Relaxed crystal structures

ThBi2 (P4/nmm), relaxed in PBE:
{"group": "P4/nmm", "origin": 2, "cell": {"a": 4.562, "c": 9.354}, "sites": [["Th", "2c", 0.25, 0.25, 0.2792], ["Bi", "2a", 0.75, 0.25, 0], ["Bi", "2c", 0.25, 0.25, 0.638]]}

CaRuSi (P4/nmm), relaxed in PBE:
{"group": "P4/nmm", "origin": 2, "cell": {"a": 4.268, "c": 6.674}, "sites": [["Ru", "2a", 0.75, 0.25, 0], ["Ca", "2c", 0.25, 0.25, 0.3214], ["Si", "2c", 0.25, 0.25, 0.8315]]}

LaCoSi (P4/nmm), relaxed in PBE:
{"group": "P4/nmm", "origin": 2, "cell": {"a": 4.055, "c": 7.328}, "sites": [["Co", "2a", 0.75, 0.25, 0], ["La", "2c", 0.25, 0.25, 0.3088], ["Si", "2c", 0.25, 0.25, 0.8422]]}

CaCoSi (P4/nmm), relaxed in PBE:
{"group": "P4/nmm", "origin": 2, "cell": {"a": 3.906, "c": 7.423}, "sites": [["Co", "2a", 0.75, 0.25, 0], ["Ca", "2c", 0.25, 0.25, 0.3195], ["Si", "2c", 0.25, 0.25, 0.8394]]}

BaScSi (P4/nmm), relaxed in PBE:
{"group": "P4/nmm", "origin": 2, "cell": {"a": 4.834, "c": 7.49}, "sites": [["Sc", "2a", 0.75, 0.25, 0], ["Ba", "2c", 0.25, 0.25, 0.3552], ["Si", "2c", 0.25, 0.25, 0.8198]]}

BaScGe (P4/nmm), relaxed in PBE:
{"group": "P4/nmm", "origin": 2, "cell": {"a": 4.829, "c": 7.709}, "sites": [["Sc", "2a", 0.75, 0.25, 0], ["Ba", "2c", 0.25, 0.25, 0.354], ["Ge", "2c", 0.25, 0.25, 0.8139]]}

BaIrIn (P4/nmm), relaxed in PBE:
{"group": "P4/nmm", "origin": 2, "cell": {"a": 4.773, "c": 7.893}, "sites": [["Ir", "2a", 0.75, 0.25, 0], ["Ba", "2c", 0.25, 0.25, 0.293], ["In", "2c", 0.25, 0.25, 0.8258]]}

BaRuGe (P4/nmm), relaxed in PBE:
{"group": "P4/nmm", "origin": 2, "cell": {"a": 4.435, "c": 8.545}, "sites": [["Ru", "2a", 0.75, 0.25, 0], ["Ba", "2c", 0.25, 0.25, 0.2895], ["Ge", "2c", 0.25, 0.25, 0.8663]]}

BaRhGa (P4/nmm), relaxed in PBE:
{"group": "P4/nmm", "origin": 2, "cell": {"a": 4.492, "c": 8.237}, "sites": [["Rh", "2a", 0.75, 0.25, 0], ["Ba", "2c", 0.25, 0.25, 0.2971], ["Ga", "2c", 0.25, 0.25, 0.8562]]}

LaRuGe (P4/nmm), relaxed in PBE:
{"group": "P4/nmm", "origin": 2, "cell": {"a": 4.35, "c": 7.092}, "sites": [["Ru", "2a", 0.75, 0.25, 0], ["La", "2c", 0.25, 0.25, 0.309], ["Ge", "2c", 0.25, 0.25, 0.8165]]}
